Relaxed crystal structures

Ni2Pd3 (I4/mmm), relaxed in r2SCAN:
{"group": "I4/mmm", "cell": {"a": 2.708, "c": 18.094}, "sites": [["Ni", "4e", 0, 0, 0.2103], ["Pd", "2a", 0, 0, 0], ["Pd", "4e", 0, 0, 0.3868]]}

Ni2Rh2Zn (I4/mmm), relaxed in r2SCAN:
{"group": "I4/mmm", "cell": {"a": 2.688, "c": 17.312}, "sites": [["Ni", "4e", 0, 0, 0.2042], ["Zn", "2a", 0, 0, 0], ["Rh", "4e", 0, 0, 0.3935]]}

Ni2Pd2Pt (I4/mmm), relaxed in r2SCAN:
{"group": "I4/mmm", "cell": {"a": 2.725, "c": 18.086}, "sites": [["Ni", "4e", 0, 0, 0.4024], ["Pt", "2a", 0, 0, 0], ["Pd", "4e", 0, 0, 0.1935]]}

CoNiPd2Cu (I4mm), relaxed in r2SCAN:
{"group": "I4mm", "cell": {"a": 2.686, "c": 17.537}, "sites": [["Cu", "2a", 0, 0, 0], ["Pd", "2a", 0, 0, 0.6036], ["Ni", "2a", 0, 0, 0.2074], ["Co", "2a", 0, 0, 0.7921], ["Pd", "2a", 0, 0, 0.3952]]}

Ni3Pd5 (Im-3m), relaxed in r2SCAN:
{"group": "Im-3m", "cell": {"a": 7.56}, "sites": [["Ni", "12e", 0.2359, 0, 0], ["Pd", "12d", 0.25, 0, 0.5], ["Pd", "8c", 0.25, 0.25, 0.25]]}

Ni2Pd3 (P4/nmm), relaxed in r2SCAN:
{"group": "P4/nmm", "origin": 2, "cell": {"a": 2.697, "c": 18.206}, "sites": [["Ni", "2c", 0.25, 0.25, 0.0425], ["Ni", "2c", 0.25, 0.25, 0.8758], ["Pd", "2c", 0.25, 0.25, 0.22], ["Pd", "2c", 0.25, 0.25, 0.6673], ["Pd", "2c", 0.25, 0.25, 0.4444]]}

Ni3Pd5 (P4/mmm), relaxed in r2SCAN:
{"group": "P4/mmm", "cell": {"a": 2.732, "c": 14.408}, "sites": [["Ni", "1a", 0, 0, 0], ["Ni", "2h", 0.5, 0.5, 0.3786], ["Pd", "1b", 0, 0, 0.5], ["Pd", "2g", 0, 0, 0.2603], ["Pd", "2h", 0.5, 0.5, 0.1184]]}

Ni2Pd3 (P4/nmm), relaxed in r2SCAN:
{"group": "P4/nmm", "origin": 2, "cell": {"a": 2.723, "c": 17.948}, "sites": [["Ni", "2c", 0.25, 0.25, 0.0397], ["Pd", "2c", 0.25, 0.25, 0.8628], ["Pd", "2c", 0.25, 0.25, 0.2514], ["Ni", "2c", 0.25, 0.25, 0.653], ["Pd", "2c", 0.25, 0.25, 0.4427]]}

Ni2Pd3 (P4/mmm), relaxed in r2SCAN:
{"group": "P4/mmm", "cell": {"a": 2.709, "c": 18.083}, "sites": [["Ni", "1a", 0, 0, 0], ["Pd", "2h", 0.5, 0.5, 0.0952], ["Pd", "2g", 0, 0, 0.2084], ["Pd", "2h", 0.5, 0.5, 0.3212], ["Ni", "2g", 0, 0, 0.4179], ["Ni", "1d", 0.5, 0.5, 0.5]]}
